Relaxed structures from a DFT study of N on Si's site in SiGe (F-43m); an ordered alloy

They can include metastable forms, forms that only their symmetry keeps from distorting, and reference structures, such as a clean host or a free molecule. Many lattices were held, and may come from another functional. Learned potentials proposed many of the starting structures, and made any amorphous part.

A supercell with the defect (32 Ge, 1 N and 31 Si atoms, charge +1), relaxed in r2SCAN:
64
Lattice="-0.0001 0 -11.0936 11.0935 0 0.0001 0 -11.0935 0" pbc="T T T"
Ge 2.779 -8.315 -11.087
Ge 8.349 -8.349 -11.087
Ge 11.092 -5.558 -11.091
Ge 5.524 -5.524 -11.09
Ge 8.314 -2.78 -11.087
Ge 5.557 0.001 -11.091
Si 1.416 -9.757 -9.755
Si 1.354 -4.11 -9.757
Si 4.109 -1.356 -9.758
Si 9.757 -1.417 -9.755
Si 6.935 -9.706 -9.707
Si 4.16 -6.929 -9.707
Si 9.705 -6.936 -9.707
Si 6.928 -4.161 -9.706
Ge 8.347 -11.09 -8.351
Ge 11.09 -8.347 -8.351
Ge 5.55 -8.318 -8.317
Ge 2.777 -5.524 -8.343
Ge 8.318 -5.55 -8.317
Ge 5.524 -2.777 -8.343
Ge 11.092 -2.776 -8.309
Ge 2.776 0.001 -8.31
Si 4.16 -9.706 -6.931
Si 9.702 -9.702 -6.944
Si 1.381 -6.933 -6.933
Si 6.932 -6.932 -6.935
Si 4.161 -4.161 -6.939
Si 9.706 -4.16 -6.931
Si 1.387 -1.387 -6.931
Si 6.933 -1.382 -6.934
Ge 11.087 -11.087 -5.558
Ge 8.316 -8.316 -5.551
Ge 2.78 -2.78 -5.553
Ge 5.515 -11.09 -5.519
Ge 2.78 -8.349 -5.518
Ge 5.55 -5.55 -5.548
Ge 11.09 -5.515 -5.519
Ge 8.349 -2.779 -5.517
Si 6.923 -9.702 -4.165
Si 4.16 -6.936 -4.161
Si 9.702 -6.923 -4.165
Si 6.936 -4.16 -4.161
Si 1.355 -9.748 -4.119
Si 1.417 -4.112 -4.11
Si 4.112 -1.417 -4.11
Si 9.749 -1.355 -4.118
Ge 8.308 -11.087 -2.78
Ge 5.516 -8.347 -2.777
Ge 11.087 -8.308 -2.78
Ge 2.776 -5.558 -2.775
Ge 8.348 -5.516 -2.776
Ge 5.558 -2.776 -2.774
Ge 0.149 -2.621 -2.624
Ge 2.621 -0.148 -2.626
Si 4.112 -9.757 -1.357
Si 9.748 -9.748 -1.419
Si 1.387 -6.937 -1.387
Si 6.933 -6.933 -1.392
Si 4.11 -4.11 -1.419
Si 9.757 -4.112 -1.356
N 1.387 -1.388 -1.386
Si 6.936 -1.387 -1.387
Ge 0.147 -0.148 -0.152
Ge 2.624 -2.625 -0.15

A supercell with the defect (32 Ge, 1 N and 31 Si atoms, charge +1), relaxed in HSE06:
64
Lattice="-0.0001 0 -11.0936 11.0935 0 0.0001 0 -11.0935 0" pbc="T T T"
Ge 8.35 -8.351 -11.088
Ge 2.779 -8.315 -11.088
Ge -0.001 -5.558 -11.091
Ge 5.522 -5.523 -11.091
Ge 8.314 -2.78 -11.087
Ge 5.557 0.001 -11.091
Si 1.416 -9.76 -9.758
Si 1.354 -4.106 -9.761
Si 4.106 -1.355 -9.761
Si 9.759 -1.417 -9.758
Si 6.936 -9.706 -9.707
Si 4.16 -6.928 -9.707
Si 9.705 -6.936 -9.707
Si 6.927 -4.161 -9.707
Ge 8.349 -11.092 -8.352
Ge 11.092 -8.349 -8.351
Ge 5.55 -8.319 -8.317
Ge 8.319 -5.55 -8.317
Ge 2.776 -5.523 -8.345
Ge -0.001 -2.776 -8.309
Ge 5.523 -2.776 -8.344
Ge 2.776 0.001 -8.31
Si 4.16 -9.706 -6.931
Si 9.702 -9.702 -6.944
Si 1.382 -6.933 -6.934
Si 6.932 -6.932 -6.935
Si 4.16 -4.161 -6.939
Si 9.706 -4.16 -6.931
Si 1.386 -1.386 -6.931
Si 6.933 -1.383 -6.934
Ge 11.088 -11.088 -5.558
Ge 8.317 -8.317 -5.55
Ge 2.78 -2.78 -5.552
Ge 5.515 -11.092 -5.518
Ge 2.779 -8.351 -5.517
Ge 5.55 -5.55 -5.548
Ge 11.092 -5.515 -5.518
Ge 8.351 -2.779 -5.516
Si 6.923 -9.702 -4.165
Si 4.16 -6.936 -4.161
Si 9.702 -6.923 -4.165
Si 6.936 -4.16 -4.161
Si 1.355 -9.751 -4.116
Si 1.417 -4.108 -4.107
Si 4.108 -1.417 -4.107
Si 9.751 -1.355 -4.116
Ge 8.309 -11.088 -2.779
Ge 5.515 -8.349 -2.775
Ge 11.088 -8.309 -2.779
Ge 2.776 -5.558 -2.774
Ge 8.349 -5.515 -2.775
Ge 5.558 -2.776 -2.774
Ge 0.156 -2.612 -2.616
Ge 2.613 -0.156 -2.617
Si 4.108 -9.76 -1.357
Si 9.751 -9.751 -1.418
Si 1.387 -6.936 -1.387
Si 6.933 -6.933 -1.391
Si 4.106 -4.106 -1.419
Si 9.76 -4.109 -1.357
N 1.386 -1.386 -1.385
Si 6.936 -1.387 -1.387
Ge 2.615 -2.615 -0.158
Ge 0.155 -0.156 -0.16

A supercell with the defect (32 Ge, 1 N and 31 Si atoms, charge +1), relaxed in PBEsol:
64
Lattice="-0.0001 0 -11.0936 11.0935 0 0.0001 0 -11.0935 0" pbc="T T T"
Ge 8.35 -8.352 -11.087
Ge 2.78 -8.316 -11.087
Ge -0.001 -5.559 -11.091
Ge 5.523 -5.523 -11.091
Ge 8.315 -2.781 -11.087
Ge 5.557 0 -11.091
Si 1.414 -9.761 -9.759
Si 1.354 -4.106 -9.762
Si 4.104 -1.357 -9.763
Si 9.761 -1.416 -9.758
Si 6.934 -9.707 -9.707
Si 4.16 -6.928 -9.707
Si 9.705 -6.936 -9.707
Si 6.927 -4.161 -9.706
Ge 8.349 -11.091 -8.353
Ge 11.091 -8.348 -8.352
Ge 5.55 -8.318 -8.317
Ge 2.776 -5.523 -8.344
Ge 8.319 -5.55 -8.317
Ge 0 -2.775 -8.308
Ge 5.523 -2.775 -8.343
Ge 2.775 0 -8.309
Si 4.16 -9.707 -6.932
Si 9.702 -9.702 -6.945
Si 1.381 -6.933 -6.933
Si 6.932 -6.932 -6.935
Si 4.161 -4.161 -6.939
Si 9.706 -4.16 -6.931
Si 1.387 -1.387 -6.929
Si 6.934 -1.381 -6.933
Ge 11.087 -11.087 -5.558
Ge 8.316 -8.316 -5.551
Ge 2.78 -2.781 -5.552
Ge 5.514 -11.091 -5.517
Ge 2.78 -8.352 -5.516
Ge 5.55 -5.55 -5.548
Ge 11.091 -5.513 -5.517
Ge 8.352 -2.78 -5.515
Si 6.922 -9.702 -4.165
Si 4.16 -6.936 -4.161
Si 9.702 -6.923 -4.165
Si 6.935 -4.16 -4.161
Si 1.357 -9.751 -4.116
Si 1.415 -4.108 -4.105
Si 4.108 -1.415 -4.106
Si 9.751 -1.357 -4.115
Ge 8.308 -11.087 -2.78
Ge 5.514 -8.348 -2.776
Ge 11.087 -8.308 -2.779
Ge 2.776 -5.559 -2.774
Ge 8.35 -5.513 -2.776
Ge 5.559 -2.775 -2.774
Ge 0.157 -2.612 -2.616
Ge 2.613 -0.156 -2.618
Si 4.108 -9.761 -1.359
Si 9.751 -9.751 -1.417
Si 1.387 -6.938 -1.386
Si 6.934 -6.933 -1.393
Si 4.105 -4.106 -1.419
Si 9.761 -4.108 -1.358
N 1.388 -1.388 -1.385
Si 6.938 -1.387 -1.386
Ge 2.614 -2.616 -0.159
Ge 0.155 -0.156 -0.16

A supercell with the defect (32 Ge, 1 N and 31 Si atoms, charge +1), relaxed in RPBE:
64
Lattice="-0.0001 0 -11.0936 11.0935 0 0.0001 0 -11.0935 0" pbc="T T T"
Ge 2.779 -8.316 -11.088
Ge 8.348 -8.349 -11.088
Ge 11.092 -5.559 -11.091
Ge 5.524 -5.524 -11.092
Ge 8.315 -2.78 -11.087
Ge 5.557 0 -11.091
Si 1.412 -9.758 -9.755
Si 1.356 -4.11 -9.758
Si 4.108 -1.36 -9.759
Si 9.758 -1.414 -9.755
Si 6.935 -9.706 -9.707
Si 4.16 -6.929 -9.707
Si 9.705 -6.936 -9.706
Si 6.928 -4.161 -9.706
Ge 8.348 -11.092 -8.351
Ge 11.092 -8.347 -8.351
Ge 5.549 -8.318 -8.317
Ge 2.775 -5.524 -8.343
Ge 8.318 -5.549 -8.317
Ge 0 -2.775 -8.309
Ge 5.524 -2.774 -8.342
Ge 2.775 0 -8.31
Si 4.16 -9.706 -6.932
Si 9.702 -9.702 -6.944
Si 1.381 -6.933 -6.933
Si 6.932 -6.932 -6.935
Si 4.16 -4.161 -6.939
Si 9.706 -4.16 -6.931
Si 1.387 -1.387 -6.93
Si 6.934 -1.381 -6.933
Ge 11.087 -11.087 -5.558
Ge 8.316 -8.316 -5.551
Ge 2.78 -2.78 -5.552
Ge 5.515 -11.092 -5.519
Ge 2.779 -8.349 -5.518
Ge 5.55 -5.549 -5.548
Ge 11.092 -5.515 -5.519
Ge 8.35 -2.778 -5.517
Si 6.923 -9.702 -4.165
Si 4.16 -6.936 -4.162
Si 9.702 -6.923 -4.165
Si 6.935 -4.16 -4.161
Si 1.358 -9.749 -4.118
Si 1.413 -4.111 -4.109
Si 4.112 -1.414 -4.109
Si 9.749 -1.358 -4.117
Ge 8.308 -11.087 -2.78
Ge 5.516 -8.347 -2.775
Ge 11.087 -8.308 -2.779
Ge 2.775 -5.559 -2.774
Ge 8.348 -5.515 -2.775
Ge 5.558 -2.775 -2.774
Ge 0.147 -2.622 -2.627
Ge 2.623 -0.146 -2.629
Si 4.111 -9.758 -1.361
Si 9.749 -9.749 -1.416
Si 1.387 -6.937 -1.386
Si 6.934 -6.933 -1.392
Si 4.109 -4.11 -1.417
Si 9.758 -4.112 -1.36
N 1.389 -1.389 -1.385
Si 6.937 -1.387 -1.386
Ge 0.145 -0.146 -0.15
Ge 2.626 -2.628 -0.148
